Relaxed structures: Im-3m Li(100) on Pna21 CdP2(100)

9 cells of Li(100) on 4 of CdP2(100), with [010] along [001]; the film is strained by +3.7% and −0.8% in the plane and −2.3% along its normal. The learned potential PET-MAD placed the film on the substrate, for up to three pairs of terminations. DFT then relaxed up to 6 Å on each side of the interface, with the rest of the substrate held and the rest of the film rigid, and the same atoms of each slab alone.

The interface (Cd32Li63P64), relaxed in r2SCAN+rVV10:
159
Lattice="10.3401 0 0 0 10.8047 0 0 0 43.2" pbc="T T F"
P 4.522 2.499 7.242
P 9.692 2.499 7.242
P 4.522 7.901 7.242
P 9.692 7.901 7.242
Cd 2.795 0.645 7.527
Cd 7.965 0.645 7.527
Cd 2.795 6.047 7.527
Cd 7.965 6.047 7.527
P 3.411 3.843 8.534
P 8.581 3.843 8.534
P 3.411 9.245 8.534
P 8.581 9.245 8.534
P 0.71 1.497 8.686
P 5.88 1.497 8.686
P 0.71 6.899 8.686
P 5.88 6.899 8.686
P 1.788 3.017 9.793
P 6.958 3.017 9.793
P 1.788 8.42 9.793
P 6.958 8.42 9.793
Cd 0.014 4.845 10.133
Cd 5.185 4.845 10.133
Cd 0.014 10.248 10.133
Cd 5.185 10.248 10.133
Cd 2.588 2.16 12.026
Cd 7.758 2.16 12.026
Cd 2.588 7.562 12.026
Cd 7.758 7.562 12.026
P 4.375 0.318 12.361
P 9.545 0.318 12.361
P 4.375 5.72 12.361
P 9.545 5.72 12.361
P 3.357 4.176 13.485
P 8.527 4.176 13.485
P 3.357 9.579 13.485
P 8.527 9.579 13.485
P 0.772 1.226 13.609
P 5.942 1.226 13.609
P 0.772 6.628 13.609
P 5.942 6.628 13.609
P 1.79 5.085 14.733
P 6.96 5.085 14.733
P 1.79 10.487 14.733
P 6.96 10.487 14.733
Cd 0.003 3.242 15.068
Cd 5.173 3.242 15.068
Cd 0.003 8.645 15.068
Cd 5.173 8.645 15.068
Cd 2.588 0.541 16.986
Cd 7.758 0.541 16.986
Cd 2.588 5.944 16.986
Cd 7.758 5.944 16.986
P 4.375 2.384 17.321
P 9.545 2.384 17.321
P 4.375 7.786 17.321
P 9.545 7.786 17.321
P 3.357 3.927 18.444
P 8.527 3.927 18.444
P 3.357 9.33 18.444
P 8.527 9.33 18.444
P 0.772 1.475 18.569
P 5.942 1.475 18.569
P 0.772 6.878 18.569
P 5.942 6.878 18.569
P 1.79 3.019 19.692
P 6.96 3.019 19.692
P 1.79 8.421 19.692
P 6.96 8.421 19.692
Cd 0.003 4.861 20.027
Cd 5.173 4.861 20.027
Cd 0.003 10.264 20.027
Cd 5.173 10.264 20.027
Cd 2.618 7.551 21.921
Cd 2.561 2.106 21.959
Cd 7.781 2.141 21.952
Cd 7.715 7.649 22.01
P 9.462 5.737 22.218
P 4.361 0.253 22.253
P 9.524 0.256 22.311
P 4.406 5.71 22.261
P 3.463 4.106 23.387
P 8.527 4.181 23.43
P 0.726 6.628 23.44
P 5.916 1.215 23.519
P 3.449 9.496 23.467
P 0.733 1.201 23.593
P 5.882 6.683 23.613
P 8.567 9.548 23.57
P 1.825 5.096 24.508
P 6.993 5.163 24.71
P 1.83 10.453 24.66
P 6.968 10.558 24.739
Li 4.196 0.412 25.288
Cd 5.122 3.088 25.298
Cd 10.194 3.419 25.336
Li 9.242 6.22 25.276
Li 4.235 5.624 25.357
Li 2.048 7.44 25.423
Li 9.167 0.869 25.54
Cd 5.03 8.487 25.557
Cd 10.059 8.952 25.743
Li 1.832 1.605 26.25
Li 6.59 1.204 26.891
Li 7.591 3.856 26.866
Li 1.777 4.696 26.91
Li 2.206 9.707 26.992
Li 6.86 6.607 27.133
Li 7.526 9.449 27.069
Li 4.114 2.773 27.827
Li 3.783 6.958 27.918
Li 0.167 7.072 27.888
Li 10.212 2.709 28.026
Li 4.68 9.864 28.044
Li 10.197 10.196 28.251
Li 2.14 1.036 29.404
Li 8.374 1.048 29.421
Li 5.525 4.738 29.419
Li 8.859 4.915 29.423
Li 2.053 4.688 29.643
Li 8.589 8.239 29.639
Li 5.457 1.067 29.744
Li 2.036 8.358 29.693
Li 5.645 8.123 29.795
Li 0.256 2.862 31.262
Li 3.703 2.862 31.262
Li 7.149 2.862 31.262
Li 0.256 6.463 31.262
Li 3.703 6.463 31.262
Li 7.149 6.463 31.262
Li 0.256 10.065 31.262
Li 3.703 10.065 31.262
Li 7.149 10.065 31.262
Li 1.98 1.065 32.909
Li 5.427 1.065 32.909
Li 8.873 1.065 32.909
Li 1.98 4.666 32.909
Li 5.427 4.666 32.909
Li 8.873 4.666 32.909
Li 1.98 8.268 32.909
Li 5.427 8.268 32.909
Li 8.873 8.268 32.909
Li 0.258 2.873 34.533
Li 3.705 2.873 34.533
Li 7.152 2.873 34.533
Li 0.258 6.474 34.533
Li 3.705 6.474 34.533
Li 7.152 6.474 34.533
Li 0.258 10.076 34.533
Li 3.705 10.076 34.533
Li 7.152 10.076 34.533
Li 1.982 1.075 36.337
Li 5.428 1.075 36.337
Li 8.875 1.075 36.337
Li 1.982 4.676 36.337
Li 5.428 4.676 36.337
Li 8.875 4.676 36.337
Li 1.982 8.278 36.337
Li 5.428 8.278 36.337
Li 8.875 8.278 36.337

The strained slab of Im-3m Li(100) alone (Li63), relaxed in r2SCAN+rVV10:
63
Lattice="10.3401 0 0 0 10.8047 0 0 0 24" pbc="T T F"
Li 1.95 1.128 6.829
Li 5.396 1.128 6.829
Li 8.843 1.128 6.829
Li 1.95 4.729 6.829
Li 5.396 4.729 6.829
Li 8.843 4.729 6.829
Li 1.95 8.331 6.829
Li 5.396 8.331 6.829
Li 8.843 8.331 6.829
Li 0.226 2.926 8.663
Li 3.673 2.926 8.663
Li 7.119 2.926 8.663
Li 0.226 6.528 8.663
Li 3.673 6.528 8.663
Li 7.119 6.528 8.663
Li 0.226 10.129 8.663
Li 3.673 10.129 8.663
Li 7.119 10.129 8.663
Li 1.949 1.122 10.364
Li 5.396 1.122 10.364
Li 8.842 1.122 10.364
Li 1.949 4.723 10.364
Li 5.396 4.723 10.364
Li 8.842 4.723 10.364
Li 1.949 8.325 10.364
Li 5.396 8.325 10.364
Li 8.842 8.325 10.364
Li 0.225 2.92 12.002
Li 3.672 2.92 12.002
Li 7.118 2.92 12.002
Li 0.225 6.521 12.002
Li 3.672 6.521 12.002
Li 7.118 6.521 12.002
Li 0.225 10.123 12.002
Li 3.672 10.123 12.002
Li 7.118 10.123 12.002
Li 1.949 1.122 13.649
Li 5.396 1.122 13.649
Li 8.842 1.122 13.649
Li 1.949 4.724 13.649
Li 5.396 4.724 13.649
Li 8.842 4.724 13.649
Li 1.949 8.326 13.649
Li 5.396 8.326 13.649
Li 8.842 8.326 13.649
Li 0.227 2.931 15.273
Li 3.674 2.931 15.273
Li 7.121 2.931 15.273
Li 0.227 6.532 15.273
Li 3.674 6.532 15.273
Li 7.121 6.532 15.273
Li 0.227 10.134 15.273
Li 3.674 10.134 15.273
Li 7.121 10.134 15.273
Li 1.951 1.133 17.078
Li 5.397 1.133 17.078
Li 8.844 1.133 17.078
Li 1.951 4.734 17.078
Li 5.397 4.734 17.078
Li 8.844 4.734 17.078
Li 1.951 8.336 17.078
Li 5.397 8.336 17.078
Li 8.844 8.336 17.078
